Relaxed structures: Ru3Pt on amorphous Al2O3

The learned potential PET-MAD made the oxide and the electrode by melting and quenching. DFT then relaxed the atoms toward forces of 0.1 eV/Å.

A periodic stack of oxide and electrode (Al58O87Pt22Ru65), relaxed in r2SCAN:
232
Lattice="10.5 0 0 0 10.5 0 0 0 27.2444" pbc="T T T"
Al 9.845 3.53 0.322
O 1.715 6.169 0.481
O 6.81 6.171 0.588
Al 0.063 6.531 0.611
O 8.96 2.093 1.026
O 1.141 3.422 1.005
O 3.927 4.747 1.149
O 4.34 1.9 1.197
O 6.435 3.627 1.209
O 9.716 5.098 1.298
O 2.266 9.724 1.292
Al 7.185 2.003 1.362
Al 4.794 0.064 1.487
O 6.557 0.366 1.502
Al 9.782 0.556 1.484
Al 7.158 9.205 1.719
O 0.059 7.849 1.834
Al 4.82 3.43 1.929
Al 2.637 5.717 1.86
O 5.344 8.785 1.872
O 0.71 1.243 2.176
Al 1.624 8.479 2.322
Al 6.809 6.179 2.381
O 8.851 9.812 2.357
O 2.906 7.334 2.633
Al 1.187 3.041 2.74
O 7.647 7.701 2.655
Al 2.191 0.494 2.837
Al 9.422 4.907 3.033
O 3.956 0.2 3.08
Al 4.543 7.846 3.136
Al 9.291 8.104 3.132
O 7.33 2.179 3.177
O 7.699 4.9 3.226
O 1.968 4.816 3.258
O 5.316 6.266 3.305
O 5.185 3.65 3.637
O 2.293 2.095 3.733
O 10.213 3.473 3.673
O 1.336 9.614 3.671
O 9.797 6.391 3.788
Al 6.961 3.64 4.267
Al 7.774 1.191 4.569
Al 4.719 0.031 4.687
O 9.533 0.834 4.725
O 4.571 8.753 4.654
Al 4.746 4.98 4.768
O 9.672 8.507 4.872
O 6.365 0.364 5.03
Al 2.19 5.295 5.019
Al 0.131 9.96 4.992
Al 9.911 2.54 5.208
O 3.618 6.345 5.248
Al 2.589 2.378 5.449
O 8.166 2.824 5.4
O 3.294 3.974 5.5
Al 9.876 6.814 5.491
O 6.277 4.75 5.642
O 3.524 0.869 5.774
O 0.86 5.94 5.936
O 0.926 2.679 6.101
Al 4.338 7.732 6.081
O 0.986 10.248 6.389
O 8.623 6.285 6.544
O 5.902 7.238 6.635
Al 6.952 5.848 6.9
Al 2.573 10.362 6.945
O 3.312 8.765 7.018
Ru 0.968 5.472 8.012
Pt 7.054 8.443 8.029
Pt 6.946 0.691 8.063
Ru 0.735 2.834 8.33
Ru 9.335 7.033 8.583
Ru 2.603 8.499 8.928
Ru 9.18 1.791 9.048
Pt 2.501 0.874 9.101
Pt 9.229 4.457 9.114
Ru 4.931 1.715 9.21
Ru 3.049 5.944 9.15
Pt 8.778 9.79 9.244
Ru 3.087 3.408 9.364
Pt 5.065 7.564 9.491
Ru 7.039 3.095 9.558
Ru 5.24 4.895 9.68
Ru 7.394 6.321 9.827
Ru 0.663 9.552 10.021
Ru 4.544 10.027 10.102
Pt 0.834 6.858 10.16
Ru 0.924 4.165 10.572
Ru 6.835 0.896 10.813
Ru 0.578 1.589 10.774
Ru 9.244 8.001 11.112
Ru 8.799 2.632 11.39
Pt 3.205 7.846 11.413
Pt 6.835 8.751 11.399
Ru 5.163 2.794 11.456
Ru 3.363 4.97 11.502
Ru 9.395 5.485 11.555
Ru 6.996 4.582 11.665
Ru 9.34 0.067 11.757
Ru 2.601 2.597 11.8
Ru 5.391 6.489 11.835
Pt 2.564 10.492 11.767
Ru 0.852 8.575 12.281
Ru 5.165 0.109 12.454
Ru 1.24 5.986 12.699
Ru 0.272 3.577 12.911
Ru 6.818 2.1 13.37
Ru 5.229 4.449 13.615
Ru 5.21 8.472 13.584
Ru 3.634 6.543 13.702
Pt 7.047 6.545 13.68
Ru 8.477 4.319 13.781
Ru 9.479 7.466 13.834
Ru 9.279 1.693 13.873
Pt 4.179 1.978 13.925
Ru 2.591 4.146 13.944
Pt 7.687 9.998 13.862
Pt 1.469 1.601 14.11
Ru 10.39 9.89 14.115
Ru 3.025 9.952 14.282
Pt 1.524 7.712 14.672
Ru 0.233 5.358 14.927
Ru 5.354 10.474 15.484
Ru 6.766 8.25 15.723
Ru 6.837 3.744 15.813
Ru 8.338 5.897 15.808
Ru 5.357 5.987 15.846
Ru 3.929 8.204 15.84
Ru 7.702 1.292 15.896
Ru 9.358 3.335 16.019
Ru 4.185 3.666 15.976
Ru 2.752 5.745 15.985
Ru 9.276 9.099 16.13
Ru 10.401 0.996 16.181
Ru 1.497 3.334 16.233
Pt 3.039 1.203 16.342
Ru 1.613 9.412 16.573
Ru 0.227 7.143 16.928
Ru 5.531 1.754 17.485
Ru 6.755 9.958 17.607
Ru 5.435 7.655 17.831
Ru 4.218 9.947 17.803
Ru 6.789 5.393 17.874
Ru 4.239 5.314 18.007
Pt 8.153 7.642 18.008
Ru 7.913 2.75 18.056
Pt 2.739 7.535 18.114
Ru 0.073 2.721 18.219
Pt 1.421 5.136 18.182
Pt 9.32 5.101 18.207
Pt 9.112 0.388 18.267
Ru 1.38 0.556 18.319
Pt 3.101 2.831 18.445
Ru 5.636 3.638 19.08
Al 2.6 5.504 20.337
O 2.727 3.666 20.396
Al 8.643 4.363 20.507
O 6.826 4.766 20.645
O 9.453 8.294 20.735
O 3.642 8.872 20.707
O 6.775 10.033 20.651
O 8.13 2.499 20.77
O 6.236 7.573 20.853
O 10.416 3.523 20.981
Al 7.791 8.533 20.992
Al 5.273 9.116 21.106
O 1.558 6.839 21.168
Al 5.732 5.933 21.343
Al 7.082 1.16 21.369
O 0.678 1.253 21.432
Al 1.627 2.925 21.518
O 3.965 5.77 21.468
Al 10.342 7.143 21.643
O 9.389 5.626 21.716
Al 9.595 2.003 21.761
Al 2.741 8.002 21.913
O 5.595 1.58 22.089
O 8.541 0.628 22.369
O 2.715 1.836 22.622
Al 1.568 0.507 22.723
O 1.681 4.463 22.707
O 1.773 9.273 22.695
Al 10.382 4.565 22.791
O 7.77 8.469 22.833
O 5.265 9.121 22.869
Al 4.356 2.157 23.124
O 6.084 6.006 23.14
O 9.848 2.935 23.274
Al 3.192 5.298 23.306
O 4.471 3.901 23.443
O 3.247 7.184 23.422
O 0.007 7.432 23.495
Al 8.348 9.944 23.643
Al 6.394 7.691 23.713
Al 6.011 4.482 24.108
O 0.688 0.286 24.247
O 7.251 3.23 24.213
Al 0.817 8.923 24.216
O 9.627 5.119 24.369
Al 5.269 10.035 24.371
O 6.942 0.035 24.539
O 4.543 1.15 24.645
Al 9.26 6.8 24.742
Al 9.107 3.42 24.847
O 9.409 9.163 24.835
Al 7.18 1.68 25.146
O 3.057 5.558 25.121
O 7.467 7.058 25.107
O 5.3 8.379 25.12
Al 3.483 7.36 25.235
O 8.897 1.564 25.266
O 2.181 8.713 25.555
Al 0.019 1.029 25.737
O 5.696 4.716 25.838
O 0.237 2.957 26.005
O 3.473 3.182 26.303
O 9.806 7.264 26.45
O 1.737 1.02 26.502
Al 4.564 1.72 26.534
O 8.489 4.046 26.49
Al 4.011 5.026 26.527
Al 9.039 8.905 26.547
O 6.332 1.92 26.62
Al 6.234 7.432 26.562
O 4.46 6.849 26.711
Al 1.855 2.762 26.775
Al 2.538 9.982 26.819
O 4.248 10.436 26.944
Al 6.942 4.576 27.071
O 9.973 10.315 27.1
O 7.425 8.726 27.231

A periodic stack of oxide and electrode (Al58O87Pt22Ru65), relaxed in r2SCAN:
232
Lattice="10.5 0 0 0 10.5 0 0 0 27.913" pbc="T T T"
O 6.313 3.638 0.238
Al 2.966 6.18 0.243
Al 0.508 0.773 0.346
O 9.056 4.891 0.357
O 6.355 6.126 0.45
O 3.636 4.436 0.54
O 4.172 1.584 0.568
Al 5.946 1.948 0.556
Al 2.971 2.858 0.822
O 1.888 10.159 0.836
Al 3.722 10.352 0.836
O 1.231 6.253 1.014
Al 7.391 4.831 1.073
Al 1.251 8.204 1.095
Al 5.842 7.776 1.173
O 9.96 8.549 1.282
Al 10.241 5.536 1.53
O 4.156 7.003 1.497
O 5.104 9.662 1.733
O 10.282 1.422 1.807
O 6.326 1.632 2.247
O 2.462 2.681 2.517
O 9.097 6.472 2.492
O 8.208 9.99 2.512
O 6.803 7.793 2.646
O 0.32 4.333 2.657
O 2.052 8.149 2.728
Al 0.689 2.627 2.778
O 7.445 4.383 2.764
Al 8.667 8.24 2.833
Al 6.448 10.376 2.764
Al 3.422 6.953 3.122
Al 9.396 0.664 3.296
Al 6.755 2.926 3.609
O 2.789 5.354 3.559
Al 3.19 3.62 3.925
Al 8.183 5.711 3.898
O 8.078 1.707 4.007
O 0.176 1.705 4.149
O 4.926 3.144 4.146
Al 1.211 8.612 4.197
O 10.246 9.62 4.169
Al 0.926 5.215 4.254
O 6.208 9.732 4.383
O 4.415 7.599 4.48
Al 6.319 7.833 4.457
O 8.345 7.645 4.562
O 9.635 5.124 4.774
O 6.567 6.019 4.773
O 1.057 6.955 4.867
O 1.632 3.681 4.966
O 2.327 9.356 5.313
O 7.324 3.594 5.369
Al 0.72 2.288 5.713
O 3.304 1.8 5.757
Al 8.086 1.969 5.809
Al 4.856 2.605 5.944
Al 3.65 8.3 5.938
Al 10.017 9.994 6.045
O 8.439 0.212 6.149
Al 6.327 10.133 6.135
Al 6.528 4.959 6.197
O 6.236 1.468 6.257
Al 2.85 0.249 6.448
O 0.838 0.655 6.427
O 9.64 2.86 6.383
Al 8.352 7.532 6.393
O 6.758 8.327 6.432
Al 9.479 4.623 6.468
O 4.479 9.751 6.528
O 10.009 8.277 6.649
O 5.03 4.198 6.67
Al 0.938 7.074 6.716
O 8.119 5.755 6.921
O 0.439 5.424 7.045
O 2.658 7.353 7.069
Pt 1.775 0.623 8.627
Ru 6.372 1.351 8.568
Ru 6.487 9.206 8.572
Pt 5.539 3.977 8.967
Ru 3.32 6.207 9.036
Ru 0.886 5.123 9.084
Ru 3.99 1.758 9.267
Ru 1.927 8.473 9.26
Pt 10.465 2.663 9.42
Ru 8.459 5.368 9.396
Pt 6.099 6.498 9.479
Ru 4.389 8.413 9.593
Ru 7.869 2.796 9.727
Ru 8.229 8.113 9.797
Ru 2.918 3.823 9.935
Ru 10.374 7.132 10.072
Ru 8.05 0.287 10.417
Ru 10.456 10.32 10.43
Ru 5.509 0.155 10.485
Ru 2.969 10.283 10.685
Ru 6.683 4.479 11.252
Ru 10.177 4.609 11.298
Ru 4.394 5.469 11.3
Ru 1.958 6.027 11.274
Pt 1.518 1.867 11.476
Pt 6.353 8.349 11.6
Ru 1.215 8.576 11.698
Ru 9.459 2.008 11.799
Ru 8.322 6.336 11.833
Pt 4.15 1.924 11.906
Ru 6.814 2.026 11.931
Ru 3.648 7.978 11.871
Ru 9.067 8.788 12.051
Ru 2.601 3.945 12.553
Ru 0.27 0.065 13.003
Ru 0.106 6.652 12.959
Pt 5.684 0.023 13.15
Ru 8.223 0.364 13.232
Ru 2.935 10.32 13.174
Pt 8.176 3.981 13.387
Ru 6.054 6.316 13.365
Pt 5.096 3.817 13.478
Ru 3.359 6.099 13.621
Ru 0.384 4.143 13.796
Pt 1.732 1.895 14.246
Ru 4.547 8.368 14.164
Ru 7.264 8.431 14.18
Ru 1.937 8.278 14.257
Ru 9.562 1.988 14.594
Pt 9.84 8.637 14.591
Ru 4.302 1.534 14.845
Ru 8.77 6.23 14.75
Ru 6.859 1.845 14.957
Ru 2.72 4.199 15.226
Ru 0.951 6.026 15.331
Ru 6.486 4.835 15.386
Ru 5.85 9.989 15.718
Ru 8.446 0.01 15.836
Ru 0.578 0.147 15.87
Ru 5.859 7.107 15.939
Ru 8.623 3.879 16.037
Ru 3.246 6.96 16.067
Pt 3.205 9.804 16.05
Ru 4.882 3.566 16.497
Ru 0.638 3.762 16.539
Ru 8.19 7.977 16.541
Ru 2.472 1.86 16.701
Ru 1.032 8.195 16.716
Ru 9.633 1.782 17.238
Ru 9.762 6.095 17.231
Ru 5.054 1.193 17.31
Ru 7.208 2.389 17.58
Pt 7.223 5.546 17.849
Ru 5.166 8.666 17.839
Ru 2.866 4.044 17.999
Ru 1.744 6.112 18.028
Ru 7.083 10.362 17.956
Pt 4.614 6.04 18.132
Pt 9.615 9.642 18.054
Pt 1.627 10.462 18.344
Pt 9.25 3.95 18.603
Ru 2.906 8.3 18.591
Ru 0.995 2.526 18.735
Pt 5.402 3.615 19.02
Pt 7.524 8.004 18.971
Pt 3.486 1.67 19.201
Pt 10.346 7.404 19.331
O 3.431 8.643 20.628
O 0.622 2.503 20.688
O 6.549 7.226 21.047
O 6.099 3.8 21.234
O 1.736 5.048 21.313
Al 10.311 1.161 21.429
Al 4.842 7.905 21.385
O 0.499 10.002 21.397
Al 6.06 5.506 21.495
Al 0.539 6.399 21.566
Al 2.047 9.171 21.592
O 4.417 6.095 21.755
O 8.806 0.442 21.948
O 9.541 7.517 21.984
Al 0.75 3.617 22.139
Al 3.204 4.811 22.343
Al 7.805 7.333 22.334
O 1.688 7.584 22.37
Al 9.526 9.341 22.418
O 5.205 9.104 22.642
Al 5.998 2.828 22.712
O 6.529 1.175 22.76
O 2.35 3.217 22.818
O 10.065 2.336 22.857
O 10.454 5.122 22.929
O 7.082 5.866 23.038
O 7.887 8.854 23.138
O 2.512 10.048 23.077
Al 8.376 1.722 23.266
O 4.625 3.698 23.493
Al 6.759 10.11 23.607
O 7.474 3.278 23.668
Al 4.184 9.793 23.917
O 3.036 5.668 23.954
Al 2.296 7.226 23.969
O 10.396 9.618 23.971
Al 3.253 2.421 24.126
Al 1.358 0.094 24.321
O 4.106 0.969 24.395
Al 7.259 4.815 24.469
Al 10.407 5.499 24.616
O 8.119 0.657 24.709
O 3.394 8.336 24.794
O 1.51 1.73 24.861
O 0.758 7.039 24.871
O 5.827 9.615 25.027
Al 4.135 4.881 25.103
O 8.753 5.28 25.304
Al 0.012 8.579 25.402
O 5.889 4.818 25.628
O 3.192 3.458 25.652
O 0.503 4.387 25.941
O 1.408 9.669 25.894
Al 1.554 2.968 26.076
Al 8.319 1.123 26.379
Al 2.895 8.852 26.389
O 9.311 8.099 26.47
O 8.926 2.666 26.616
Al 9.349 4.269 26.649
O 3.953 5.964 26.623
Al 5.96 9.815 26.728
O 6.693 0.896 27.221
O 4.235 9.669 27.181
O 9.497 0.147 27.409
Al 5.288 5.002 27.415
O 2.312 7.815 27.613
O 1.508 2.29 27.747
Al 8.824 8.985 27.838
O 6.96 8.784 27.859

A periodic stack of oxide and electrode (Al58O87Pt22Ru65), relaxed in r2SCAN:
232
Lattice="10.5 0 0 0 10.5 0 0 0 27.6929" pbc="T T T"
O 4.088 5.374 0.041
O 4.72 2.433 0.14
O 10.354 7.417 0.247
O 6.935 4.086 0.256
Al 5.974 8.674 0.43
O 6.067 10.393 0.379
Al 5.242 4.107 0.497
O 0.483 1.718 0.707
Al 0.693 3.491 0.895
O 7.692 8.194 0.868
Al 2.562 5.378 0.994
Al 5.805 1.351 1.186
O 4.425 8.383 1.208
O 0.645 9.613 1.305
Al 8.017 3.63 1.525
O 2.303 3.726 1.676
O 7.45 1.908 1.861
O 9.778 3.993 1.853
O 1.733 6.573 2.017
Al 0.421 7.879 1.985
Al 0.83 0.662 2.139
O 4.888 4.146 2.262
O 6.167 7.01 2.635
O 4.787 1.514 2.664
Al 3.48 2.88 2.705
O 9.403 6.996 2.699
Al 7.788 7.812 2.69
O 7.681 4.782 2.808
Al 4.599 7.862 2.838
O 2.356 1.121 2.852
Al 8.131 0.786 3.065
Al 6.009 5.271 3.065
O 9.914 0.801 3.169
O 7.605 9.582 3.203
Al 9.419 5.271 3.37
Al 3.792 0.39 3.614
O 3.763 6.52 3.623
Al 1.978 6.59 3.829
O 1.034 8.188 3.819
O 4.376 9.254 3.95
O 2.96 3.433 4.337
O 0.648 5.32 4.269
O 8.005 1.318 4.764
O 5.827 5.293 4.758
O 7.68 7.537 4.752
Al 9.909 0.952 4.988
Al 7.667 9.26 5.009
O 10.4 2.671 5.121
O 8.729 5.042 5.11
O 3.812 1.023 5.249
Al 0.365 8.946 5.307
Al 1.429 3.537 5.371
O 9.296 9.754 5.384
O 1.018 0.13 5.518
Al 4.223 6.04 5.459
Al 7.224 6.028 5.561
O 2.404 6.38 5.639
Al 3.99 2.794 5.746
Al 4.784 9.102 5.803
O 6.344 10.066 5.876
O 5.128 7.428 6.039
Al 9.321 3.727 6.143
Al 0.746 6.093 6.089
O 5.715 2.554 6.303
Al 7.036 1.345 6.353
O 4.15 4.508 6.443
O 0.042 7.628 6.438
Al 2.476 0.574 6.45
O 2.327 2.478 6.574
O 3.233 9.441 6.617
O 0.385 4.511 6.755
O 8.391 2.502 6.981
O 7.006 5.188 7.096
Al 5.641 4.074 7.312
Ru 2.329 8.763 8.335
Ru 10.389 8.207 8.535
Ru 2.903 2.178 8.626
Pt 7.157 0.259 8.886
Ru 8.843 2.35 9.016
Ru 10.358 4.657 9.048
Pt 4.981 9.064 9.022
Ru 7.565 5.034 9.089
Ru 10.016 0.027 9.223
Ru 1.941 0.223 9.561
Pt 4.944 3.705 9.567
Ru 4.794 1.057 9.728
Ru 2.412 4.465 9.683
Ru 6.688 7.122 9.691
Ru 1.528 6.882 9.867
Ru 0.563 2.494 10.175
Pt 4.18 6.477 10.213
Ru 9.411 6.613 10.325
Ru 8.242 8.943 10.445
Ru 6.924 2.248 10.531
Ru 2.969 8.792 10.802
Ru 8.843 4.063 10.995
Ru 3.112 2.296 11.151
Ru 0.186 8.862 11.243
Ru 6.343 4.953 11.321
Ru 9.222 0.72 11.429
Ru 0.693 4.977 11.492
Ru 5.553 8.679 11.474
Ru 3.422 4.685 12.036
Ru 7.426 7.084 12.113
Pt 1.769 0.24 12.328
Pt 6.409 0.436 12.346
Ru 1.951 7.005 12.448
Ru 5.432 2.985 12.631
Ru 0.749 2.658 12.653
Ru 9.914 6.994 12.814
Ru 5.002 6.561 12.905
Pt 8.07 2.451 12.954
Ru 8.783 9.282 13.087
Pt 3.587 9.015 13.389
Pt 9.558 4.516 13.688
Pt 3.177 2.243 13.754
Ru 10.117 0.782 13.898
Ru 1.762 4.572 13.93
Ru 6.885 4.972 13.919
Ru 6.202 8.795 13.934
Ru 0.736 8.863 13.956
Ru 4.375 4.613 14.529
Ru 4.856 0.488 14.692
Pt 8.195 7.19 14.726
Ru 7.513 0.347 14.82
Ru 3.06 6.812 14.864
Ru 6.331 2.55 14.955
Ru 0.393 6.452 15.075
Ru 2.307 0.115 15.219
Pt 1.129 2.455 15.395
Ru 8.891 2.522 15.505
Ru 5.615 6.665 15.48
Ru 9.54 9.731 15.902
Ru 4.304 8.783 16.009
Ru 4.093 2.756 16.302
Ru 8.556 5.211 16.298
Ru 1.573 8.429 16.284
Ru 2.472 4.665 16.403
Ru 6.076 4.438 16.519
Pt 7.074 8.862 16.535
Ru 0.043 4.093 17.085
Ru 9.664 7.469 17.055
Ru 7.775 0.79 17.28
Pt 4.074 0.454 17.442
Ru 10.175 1.544 17.467
Ru 3.025 6.792 17.473
Ru 5.476 7.416 17.964
Pt 1.548 10.321 18.031
Pt 2.194 2.457 18.144
Pt 8.223 3.223 18.096
Pt 5.801 2.196 18.173
Pt 4.318 4.672 18.426
Pt 9.541 9.72 18.529
Ru 0.932 7.679 18.696
Ru 1.643 5.101 18.798
Pt 6.906 5.417 18.773
Ru 3.6 8.812 18.762
Ru 6.163 9.802 18.788
Ru 7.76 7.887 18.877
Pt 9.547 5.767 19.166
Ru 10.493 3.172 19.446
Al 7.611 3.912 20.642
O 3.942 7.878 20.656
O 5.669 10.28 20.836
O 2.093 5.137 20.886
O 1.161 7.811 20.894
O 9.089 2.998 20.951
Al 2.602 6.795 21.007
O 0.975 2.352 21.448
O 6.256 2.824 21.448
Al 9.04 6.569 21.52
O 2.837 10.219 21.536
Al 4.431 9.283 21.579
O 10.452 0.002 21.697
Al 6.481 1.033 21.742
Al 1.262 9.347 21.657
O 3.367 2.735 21.767
O 8.492 8.2 21.805
Al 1.894 3.805 21.917
O 7.821 5.263 21.93
O 8.165 0.765 22.05
Al 9.771 1.746 21.974
Al 2.354 1.313 22.053
Al 4.832 3.479 22.301
Al 8.959 9.721 22.403
O 5.027 5.236 22.5
O 2.734 6.728 22.851
O 10.06 6.38 23.073
Al 6.683 5.161 23.236
O 4.744 8.621 23.209
O 5.707 0.756 23.316
O 1.139 8.859 23.381
Al 4.444 6.75 23.507
O 9.922 2.451 23.641
Al 1.155 7.118 23.558
O 1.78 0.994 23.703
O 1.827 3.914 23.707
O 7 3.583 23.981
O 4.583 3.191 24.081
O 6.304 6.612 24.14
O 9.362 9.979 24.142
Al 0.65 10.203 24.529
Al 5.929 2.04 24.578
Al 1.079 2.399 24.625
Al 8.57 3.044 24.633
Al 5.114 9.861 24.608
Al 3.261 4.117 24.797
Al 9.581 6.06 24.812
O 3.867 5.822 25.065
O 0.745 6.556 25.212
O 6.819 9.374 25.16
O 7.634 1.626 25.304
O 9.216 4.485 25.326
Al 6.901 7.617 25.414
O 4.811 0.937 25.547
Al 8.253 10.472 25.453
O 0.303 1.213 25.716
O 4.06 8.759 25.69
O 8.596 7.293 25.79
O 2.573 2.861 25.877
O 1.09 9.343 26.046
Al 4.172 6.833 26.563
Al 3.611 1.592 26.66
Al 2.709 9.145 26.735
O 5.871 7.362 26.82
Al 0.995 6.601 26.92
O 9.162 9.976 26.915
Al 0.49 0.218 27.208
O 2.558 7.365 27.185
O 2.629 0.31 27.338
Al 8.967 8.264 27.344
O 1.178 4.957 27.569

A periodic stack of oxide and electrode (Al58O87Pt22Ru65), relaxed in r2SCAN:
232
Lattice="10.5 0 0 0 10.5 0 0 0 28.4126" pbc="T T T"
Al 1.573 8.231 0.03
O 8.063 9.601 0.058
O 7.277 1.755 0.249
O 5.062 0.063 0.451
O 5.779 7.575 0.48
Al 9.302 5.199 0.585
Al 2.153 5.502 0.559
Al 3.847 1.404 0.701
O 4.795 2.86 0.682
Al 4.568 8.879 0.739
Al 6.843 0.17 0.766
Al 9.756 9.671 0.907
O 0.503 5.005 0.964
O 8.326 6.473 1.099
O 8.727 3.577 1.157
O 9.884 0.889 1.315
Al 6.538 3.232 1.259
O 2.266 7.116 1.305
O 1.129 9.518 1.382
Al 1.274 0.874 1.784
Al 6.773 6.57 1.755
O 5.946 4.948 1.978
O 2.64 4.62 2.173
O 3.016 1.399 2.257
Al 9.167 2.197 2.394
O 9.299 8.944 2.421
O 3.932 8.991 2.37
O 6.595 9.9 2.423
O 0.567 2.548 2.587
Al 0.914 4.278 2.574
Al 4.317 4.826 2.75
O 7.27 2.291 2.754
Al 2.914 7.607 2.86
O 4.215 6.496 3.343
O 6.942 7.44 3.366
Al 0.306 9.121 3.389
Al 7.879 9.091 3.49
Al 5.083 9.748 3.519
O 1.059 0.191 3.575
Al 3.627 2.081 3.752
O 10.308 4.833 3.755
O 1.535 7.914 3.932
O 4.946 0.933 3.992
O 4.511 3.606 3.99
Al 6.638 1.52 4.219
O 9.416 1.619 4.253
Al 0.687 1.672 4.438
Al 5.529 7.077 4.462
O 2.22 2.508 4.703
O 7.463 10.497 4.735
O 5.011 8.659 4.833
O 9.463 9.037 4.75
Al 9.971 4.93 5.436
O 2.142 5.605 5.417
O 5.775 5.653 5.454
Al 9.007 0.401 5.617
O 6.428 2.631 5.551
Al 1.421 7.14 5.577
Al 5.14 3.937 5.806
Al 2.226 3.935 5.866
O 10.21 6.667 5.907
O 0.45 3.584 6.171
O 8.384 4.592 6.158
Al 9.116 8.013 6.188
O 0.483 0.855 6.33
O 7.549 7.388 6.591
O 3.687 3.642 6.681
Al 7.054 5.686 6.735
O 1.594 8.503 6.719
Al 7.551 3.102 6.842
O 8.703 1.778 6.855
O 9.331 9.565 7.072
Al 10.37 2.328 7.335
O 6.235 4.201 7.419
Al 0.667 9.865 7.401
Ru 2.384 7.726 8.6
Ru 7.085 7.465 8.718
Ru 8.382 9.809 8.942
Pt 0.239 6.249 8.995
Ru 2.73 5.41 9.279
Pt 0.276 3.5 9.363
Ru 4.595 7.208 9.44
Pt 5.435 4.578 9.486
Ru 8.306 5.393 9.603
Ru 6.723 1.068 9.8
Pt 0.691 9.399 9.8
Pt 3.522 9.904 9.844
Ru 8.202 3.018 9.97
Ru 4.299 2.067 10.308
Ru 9 7.807 10.419
Ru 9.413 0.762 10.52
Ru 1.417 1.326 10.688
Ru 6.692 9.053 10.677
Ru 6.515 6.461 11.067
Ru 1.921 7.205 11.123
Pt 2.18 3.735 11.262
Ru 4.051 5.629 11.387
Ru 10.325 5.706 11.464
Ru 5.234 0.321 11.748
Ru 10.109 2.983 11.912
Ru 5.525 3.615 11.948
Pt 4.492 8.247 11.934
Ru 7.906 4.439 12.051
Pt 7.572 1.731 12.189
Ru 2.235 9.711 12.154
Ru 8.36 9.671 12.33
Ru 3.018 1.586 12.559
Ru 0.143 8.459 12.558
Pt 8.413 6.941 12.818
Pt 0.113 0.61 13.067
Ru 1.696 5.435 13.212
Ru 3.639 3.874 13.66
Pt 5.237 6.201 13.655
Ru 9.743 4.837 13.797
Ru 2.679 7.652 13.815
Pt 5.384 1.835 13.877
Ru 6.523 8.406 13.925
Ru 4.108 9.925 14.073
Pt 1.11 2.968 14.21
Ru 8.95 2.518 14.254
Pt 6.918 4.316 14.492
Pt 7.378 0.289 14.614
Ru 8.998 8.847 14.679
Ru 1.525 9.677 14.773
Pt 0.319 7 14.851
Ru 3.067 1.531 15.203
Ru 3.322 5.688 15.443
Ru 8.087 6.584 15.419
Ru 4.402 7.962 15.771
Ru 4.837 3.42 15.91
Ru 9.675 0.915 15.988
Ru 7.198 2.233 16.232
Ru 5.238 0.321 16.323
Pt 8.935 4.292 16.337
Ru 1.181 4.817 16.404
Ru 5.708 5.825 16.352
Ru 6.781 8.476 16.415
Ru 2.023 7.83 16.656
Ru 1.098 2.327 16.777
Ru 10.342 9.153 16.967
Ru 2.161 10.392 17.166
Ru 9.966 6.576 17.32
Ru 7.756 10.451 17.376
Ru 3.577 1.965 17.674
Ru 3.55 4.549 17.713
Ru 7.481 6.657 18.04
Pt 6.726 4.074 18.127
Ru 8.884 2.372 18.195
Ru 3.901 7.933 18.275
Ru 0.128 0.621 18.509
Pt 6.128 1.56 18.734
Ru 10.167 4.315 18.671
Pt 1.805 6.146 18.691
Ru 4.275 10.207 18.7
Ru 8.994 8.357 18.842
Ru 1.841 3.333 18.992
Ru 5.188 6.069 18.978
Ru 1.323 8.722 19.033
Pt 6.392 8.788 19.058
Ru 2.27 0.885 19.652
Ru 4.61 3.504 19.655
Pt 8.368 0.273 19.817
O 9.376 5.264 20.276
Al 10.193 6.768 20.909
O 0.926 8.085 21.152
Al 10.259 4.04 21.293
O 3.856 3.591 21.508
O 2.838 0.856 21.617
O 0.758 5.436 21.796
O 0.639 2.512 21.87
O 9.009 0.328 21.994
O 8.889 7.539 21.991
O 6.618 5.721 22.111
Al 2.535 2.524 22.256
O 8.841 3.476 22.346
Al 5.071 4.718 22.31
Al 9.625 1.848 22.587
Al 9.126 9.207 22.649
O 3.824 5.963 22.814
Al 1.447 8.317 22.784
Al 2.104 5.427 22.915
Al 3.654 0.131 22.984
O 3.096 8.918 23.047
Al 7.502 4.436 23.067
Al 7.351 7.112 23.101
O 5.989 3.616 23.367
O 2.177 3.785 23.463
O 0.183 9.245 23.59
Al 4.043 7.483 23.741
O 5.749 7.788 23.722
O 1.562 6.853 23.829
O 7.859 8.869 23.818
O 5.16 10.456 23.815
O 3.452 1.748 23.886
O 8.026 5.747 24.233
O 9.636 1.756 24.354
Al 6.338 9.376 24.592
Al 2.913 3.308 25.035
Al 5.012 1.395 25.072
O 10.412 4.73 25.237
O 6.792 0.776 25.374
O 3.513 7.617 25.447
Al 0.137 9.033 25.355
Al 10.392 2.978 25.522
O 2.61 5.054 25.475
Al 1.093 6.101 25.515
Al 8.515 0.959 25.587
O 10.203 7.293 25.643
Al 8.929 5.899 25.805
O 1.545 2.358 25.85
O 4.47 2.981 25.99
O 9.183 9.854 25.98
O 3.845 0.397 26.131
O 1.529 9.772 26.108
O 5.671 8.809 26.268
Al 3.849 9.134 26.309
Al 2.155 0.845 26.622
O 9.145 2.267 26.639
O 5.212 5.861 26.628
Al 3.452 6.121 26.596
O 7.837 7.209 26.647
Al 6.146 7.248 27.092
Al 8.76 8.584 27.206
O 9.002 4.831 27.291
O 1.756 6.641 27.275
Al 4.959 4.02 27.48
Al 8.197 3.153 27.824
O 6.652 4.012 27.934
O 3.301 8.723 27.943
O 3.468 4.904 28
O 10.303 8.478 28.052
O 2.247 1.156 28.352
